Relaxed structures: Cs2PbCl2Br2

Films of Cs2PbCl2Br2 were cut with (001) or (100) faces. Each has the bulk's composition, and bare surfaces. Indices refer to the conventional cell of the ordered crystal (I4/mmm). The in-plane lattice was held at the bulk's, and all atoms relaxed.

The (001) surface of Cs2PbCl2Br2 (I4/mmm), 8.9 Å film, relaxed in HSE06:
7
Lattice="5.6814 0 0 0 5.6814 0 0 0 18.9494" pbc="T T F"
Br 2.841 2.841 6.469
Cs 0 0 6.979
Cl 2.841 0 9.475
Cl 0 2.841 9.475
Pb 2.841 2.841 9.475
Cs 0 0 11.97
Br 2.841 2.841 12.48

The (001) surface of Cs2PbCl2Br2 (I4/mmm), 8.9 Å film, relaxed in PBEsol:
7
Lattice="5.5928 0 0 0 5.5928 0 0 0 18.9494" pbc="T T F"
Br 2.796 2.796 6.506
Cs 0 0 7.063
Cl 2.796 0 9.475
Cl 0 2.796 9.475
Pb 2.796 2.796 9.475
Cs 0 0 11.886
Br 2.796 2.796 12.444

The (001) surface of Cs2PbCl2Br2 (I4/mmm), 8.9 Å film, relaxed in r2SCAN:
7
Lattice="5.6507 0 0 0 5.6507 0 0 0 18.9494" pbc="T T F"
Br 2.825 2.825 6.474
Cs 0 0 7.011
Cl 2.825 0 9.475
Cl 0 2.825 9.475
Pb 2.825 2.825 9.475
Cs 0 0 11.938
Br 2.825 2.825 12.475

The (100) surface of Cs2PbCl2Br2 (I4/mmm), 8.4 Å film, relaxed in HSE06:
21
Lattice="18.3031 0 0 0 5.6814 0 0 0 18.5929" pbc="T T F"
Cl 0 0 6.423
Pb 9.152 2.841 6.538
Cl 9.152 0 6.755
Cs 2.598 2.841 6.818
Br 6.163 2.841 6.801
Br 12.14 2.841 6.801
Cs 15.705 2.841 6.818
Pb 0 0 9.296
Br 3.012 0 9.296
Cs 6.663 0 9.296
Cs 11.64 0 9.296
Br 15.291 0 9.296
Cl 0 2.841 9.296
Cl 9.152 2.841 9.296
Cl 9.152 0 11.838
Cs 2.598 2.841 11.775
Br 6.163 2.841 11.791
Br 12.14 2.841 11.791
Cs 15.705 2.841 11.775
Pb 9.152 2.841 12.054
Cl 0 0 12.17

The (100) surface of Cs2PbCl2Br2 (I4/mmm), 8.4 Å film, relaxed in PBEsol:
21
Lattice="17.8695 0 0 0 5.5928 0 0 0 18.5929" pbc="T T F"
Cl 0 0 6.451
Pb 8.935 2.796 6.559
Cl 8.935 0 6.798
Cs 2.511 2.796 6.88
Br 5.988 2.796 6.889
Br 11.881 2.796 6.889
Cs 15.359 2.796 6.88
Pb 0 0 9.296
Br 2.973 0 9.296
Cs 6.533 0 9.296
Cs 11.336 0 9.296
Br 14.896 0 9.296
Cl 0 2.796 9.296
Cl 8.935 2.796 9.296
Cs 2.511 2.796 11.713
Br 5.988 2.796 11.704
Br 11.881 2.796 11.704
Cs 15.359 2.796 11.713
Cl 8.935 0 11.795
Pb 8.935 2.796 12.034
Cl 0 0 12.142

The (100) surface of Cs2PbCl2Br2 (I4/mmm), 8.4 Å film, relaxed in r2SCAN:
21
Lattice="18.1735 0 0 0 5.6507 0 0 0 18.5929" pbc="T T F"
Cl 0 0 6.423
Pb 9.087 2.825 6.536
Cl 9.087 0 6.773
Cs 2.554 2.825 6.825
Br 6.105 2.825 6.846
Br 12.068 2.825 6.846
Cs 15.619 2.825 6.825
Pb 0 0 9.296
Br 3.006 0 9.296
Cs 6.632 0 9.296
Cs 11.542 0 9.296
Br 15.168 0 9.296
Cl 0 2.825 9.296
Cl 9.087 2.825 9.296
Br 6.105 2.825 11.747
Br 12.068 2.825 11.747
Cl 9.087 0 11.82
Cs 2.554 2.825 11.767
Cs 15.619 2.825 11.767
Pb 9.087 2.825 12.057
Cl 0 0 12.17
